Relaxed structures from a DFT study of TiBr3 adsorbed on N/Ti-terminated TiN(100)

They can include metastable forms and reference structures, such as a clean host or a free molecule. Learned potentials proposed many of the starting structures, and made any amorphous part.

A slab (Br3N48Ti49, net moment 0.8 μB), relaxed in rev-vdW-DF2 with the first 48 atoms held:
100
Lattice="10.7848 0 0 -4.148 9.9552 0 0 0 27.5" pbc="T T F"
N 0.01 0 6
Ti 2.084 0.415 6
N 4.158 0.83 6
Ti 6.232 1.244 6
N 8.306 1.659 6
Ti -0.405 2.074 6
N 1.669 2.489 6
Ti 3.743 2.904 6
N 5.817 3.318 6
Ti 7.891 3.733 6
N -0.82 4.148 6
Ti 1.254 4.563 6
N 3.328 4.978 6
Ti 5.402 5.392 6
N 7.476 5.807 6
Ti -1.234 6.222 6
N 0.84 6.637 6
Ti 2.914 7.052 6
N 4.988 7.466 6
Ti 7.062 7.881 6
N -1.649 8.296 6
Ti 0.425 8.711 6
N 2.499 9.126 6
Ti 4.573 9.54 6
Ti 0.01 0 8.115
N 2.084 0.415 8.115
Ti 4.158 0.83 8.115
N 6.232 1.244 8.115
Ti 8.306 1.659 8.115
N -0.405 2.074 8.115
Ti 1.669 2.489 8.115
N 3.743 2.904 8.115
Ti 5.817 3.318 8.115
N 7.891 3.733 8.115
Ti -0.82 4.148 8.115
N 1.254 4.563 8.115
Ti 3.328 4.978 8.115
N 5.402 5.392 8.115
Ti 7.476 5.807 8.115
N -1.234 6.222 8.115
Ti 0.84 6.637 8.115
N 2.914 7.052 8.115
Ti 4.988 7.466 8.115
N 7.062 7.881 8.115
Ti -1.649 8.296 8.115
N 0.425 8.711 8.115
Ti 2.499 9.126 8.115
N 4.573 9.54 8.115
N 0.012 0.001 10.238
Ti 2.103 0.419 10.223
Ti -0.428 2.066 10.224
N 1.671 2.489 10.243
Ti 3.774 2.889 10.236
Ti 7.875 3.706 10.233
N -0.821 4.148 10.242
Ti 1.262 4.561 10.21
N 3.329 4.973 10.241
Ti 5.403 5.365 10.221
N 7.478 5.805 10.241
Ti -1.232 6.223 10.212
N 0.839 6.635 10.237
Ti 2.911 7.054 10.212
N 4.989 7.466 10.236
Ti 7.061 7.888 10.208
N -1.65 8.295 10.237
Ti 0.426 8.726 10.219
Ti 4.557 9.568 10.215
N 4.165 0.832 10.258
N 8.297 1.659 10.257
N 5.819 3.312 10.258
N 2.497 9.133 10.256
Ti 6.23 1.262 10.38
Ti 1.657 2.501 12.23
Ti -0.816 4.164 12.232
Ti 3.31 4.986 12.233
Ti 7.492 5.822 12.231
Ti 0.824 6.624 12.228
Ti 5.005 7.464 12.221
Ti -1.653 8.278 12.229
Ti -4.125 9.942 12.226
Ti 4.081 0.795 12.336
Ti 8.388 1.662 12.336
N 5.395 5.442 12.323
N 0.422 8.684 12.343
Ti 2.513 9.036 12.262
N 4.581 9.519 12.338
N 2.057 0.407 12.351
N -0.378 2.081 12.351
N 3.72 2.915 12.355
Ti 5.801 3.411 12.358
N 7.91 3.757 12.357
N 1.252 4.563 12.375
N -1.233 6.221 12.38
N 2.913 7.046 12.381
N 7.062 7.88 12.375
N 6.23 1.248 12.475
Ti 6.19 1.46 14.4
Br 4.032 0.479 15.1
Br 8.559 1.384 15.098
Br 5.714 3.814 15.063

A slab (Br3N48Ti49, net moment 0.9 μB), relaxed in rev-vdW-DF2 with the first 48 atoms held:
100
Lattice="10.7848 0 0 -4.148 9.9552 0 0 0 27.5" pbc="T T F"
N 0.01 0 6
Ti 2.084 0.415 6
N 4.158 0.83 6
Ti 6.232 1.244 6
N 8.306 1.659 6
Ti -0.405 2.074 6
N 1.669 2.489 6
Ti 3.743 2.904 6
N 5.817 3.318 6
Ti 7.891 3.733 6
N -0.82 4.148 6
Ti 1.254 4.563 6
N 3.328 4.978 6
Ti 5.402 5.392 6
N 7.476 5.807 6
Ti -1.234 6.222 6
N 0.84 6.637 6
Ti 2.914 7.052 6
N 4.988 7.466 6
Ti 7.062 7.881 6
N -1.649 8.296 6
Ti 0.425 8.711 6
N 2.499 9.126 6
Ti 4.573 9.54 6
Ti 0.01 0 8.115
N 2.084 0.415 8.115
Ti 4.158 0.83 8.115
N 6.232 1.244 8.115
Ti 8.306 1.659 8.115
N -0.405 2.074 8.115
Ti 1.669 2.489 8.115
N 3.743 2.904 8.115
Ti 5.817 3.318 8.115
N 7.891 3.733 8.115
Ti -0.82 4.148 8.115
N 1.254 4.563 8.115
Ti 3.328 4.978 8.115
N 5.402 5.392 8.115
Ti 7.476 5.807 8.115
N -1.234 6.222 8.115
Ti 0.84 6.637 8.115
N 2.914 7.052 8.115
Ti 4.988 7.466 8.115
N 7.062 7.881 8.115
Ti -1.649 8.296 8.115
N 0.425 8.711 8.115
Ti 2.499 9.126 8.115
N 4.573 9.54 8.115
N 0.009 0.001 10.243
Ti 2.079 0.421 10.21
N 4.157 0.829 10.237
Ti 6.246 1.251 10.219
Ti -0.43 2.097 10.235
N 1.665 2.487 10.241
Ti 3.747 2.902 10.213
Ti 1.228 4.553 10.221
N 3.328 4.979 10.236
Ti 5.434 5.388 10.215
Ti -1.253 6.196 10.233
N 0.837 6.638 10.241
Ti 2.921 7.053 10.208
N 4.988 7.469 10.238
Ti 7.063 7.857 10.224
N -1.649 8.294 10.242
Ti 0.424 8.714 10.212
N 2.498 9.124 10.237
Ti 4.57 9.559 10.223
N 8.305 1.667 10.257
N 5.825 3.32 10.256
N -0.826 4.147 10.258
N 7.479 5.799 10.256
Ti 7.909 3.739 10.379
Ti 4.152 0.81 12.228
Ti 1.685 2.475 12.233
Ti 3.319 4.993 12.221
Ti 0.848 6.657 12.231
Ti 4.97 7.473 12.226
Ti -1.635 8.306 12.232
Ti 2.483 9.115 12.23
Ti -4.122 9.949 12.23
N 6.208 1.232 12.342
Ti 8.303 1.575 12.335
Ti 5.73 3.298 12.264
N 1.302 4.575 12.324
N 5.378 5.392 12.338
Ti 7.446 5.883 12.336
N 2.085 0.413 12.375
N -0.385 2.057 12.354
N 3.739 2.901 12.382
Ti -0.729 4.169 12.359
N -1.22 6.249 12.357
N 2.913 7.052 12.375
N 7.058 7.909 12.351
N 0.423 8.712 12.38
N 4.576 9.513 12.351
N 7.895 3.733 12.473
Ti 8.104 3.777 14.398
Br 8.031 1.407 15.1
Br -0.325 4.244 15.062
Br 7.123 5.934 15.099

A slab (Br3N48Ti49, net moment 0.9 μB), relaxed in rev-vdW-DF2 with the first 48 atoms held:
100
Lattice="10.7848 0 0 -4.148 9.9552 0 0 0 27.5" pbc="T T F"
N 0.01 0 6
Ti 2.084 0.415 6
N 4.158 0.83 6
Ti 6.232 1.244 6
N 8.306 1.659 6
Ti -0.405 2.074 6
N 1.669 2.489 6
Ti 3.743 2.904 6
N 5.817 3.318 6
Ti 7.891 3.733 6
N -0.82 4.148 6
Ti 1.254 4.563 6
N 3.328 4.978 6
Ti 5.402 5.392 6
N 7.476 5.807 6
Ti -1.234 6.222 6
N 0.84 6.637 6
Ti 2.914 7.052 6
N 4.988 7.466 6
Ti 7.062 7.881 6
N -1.649 8.296 6
Ti 0.425 8.711 6
N 2.499 9.126 6
Ti 4.573 9.54 6
Ti 0.01 0 8.115
N 2.084 0.415 8.115
Ti 4.158 0.83 8.115
N 6.232 1.244 8.115
Ti 8.306 1.659 8.115
N -0.405 2.074 8.115
Ti 1.669 2.489 8.115
N 3.743 2.904 8.115
Ti 5.817 3.318 8.115
N 7.891 3.733 8.115
Ti -0.82 4.148 8.115
N 1.254 4.563 8.115
Ti 3.328 4.978 8.115
N 5.402 5.392 8.115
Ti 7.476 5.807 8.115
N -1.234 6.222 8.115
Ti 0.84 6.637 8.115
N 2.914 7.052 8.115
Ti 4.988 7.466 8.115
N 7.062 7.881 8.115
Ti -1.649 8.296 8.115
N 0.425 8.711 8.115
Ti 2.499 9.126 8.115
N 4.573 9.54 8.115
Ti 6.207 1.237 10.221
N 8.305 1.66 10.236
Ti -0.375 2.067 10.215
Ti 3.725 2.88 10.233
N 5.815 3.319 10.241
Ti 7.896 3.733 10.208
N -0.82 4.15 10.238
Ti 1.257 4.54 10.224
N 3.329 4.976 10.242
Ti 5.401 5.393 10.212
N 7.476 5.806 10.238
Ti -1.236 6.243 10.223
N 0.839 6.638 10.243
Ti 2.907 7.056 10.21
N 4.986 7.465 10.238
Ti 7.076 7.89 10.218
Ti 0.399 8.732 10.235
N 2.495 9.124 10.241
Ti 4.577 9.541 10.212
N 0.018 0.001 10.257
N 4.152 0.828 10.258
N 1.672 2.482 10.257
N -1.65 8.304 10.258
Ti 2.1 0.418 10.382
Ti 8.297 1.674 12.222
Ti 5.824 3.339 12.231
Ti -0.837 4.155 12.226
Ti 3.341 4.987 12.233
Ti 7.461 5.797 12.229
Ti 0.855 6.63 12.23
Ti 4.981 7.447 12.228
Ti 2.513 9.111 12.233
N 6.28 1.256 12.325
N -0.428 2.075 12.337
Ti 1.64 2.566 12.335
N 7.037 7.867 12.341
Ti -1.65 8.212 12.337
Ti 6.559 9.934 12.266
Ti 4.25 0.851 12.358
N 3.757 2.929 12.357
N 7.89 3.733 12.374
N 1.25 4.591 12.351
N 5.401 5.394 12.38
N -1.231 6.194 12.352
N 2.914 7.05 12.376
N 0.445 8.694 12.354
N 4.568 9.537 12.381
N 2.088 0.415 12.474
Ti 2.287 0.455 14.399
Br 4.647 0.922 15.061
Br 1.318 2.618 15.097
Br -1.928 8.039 15.097
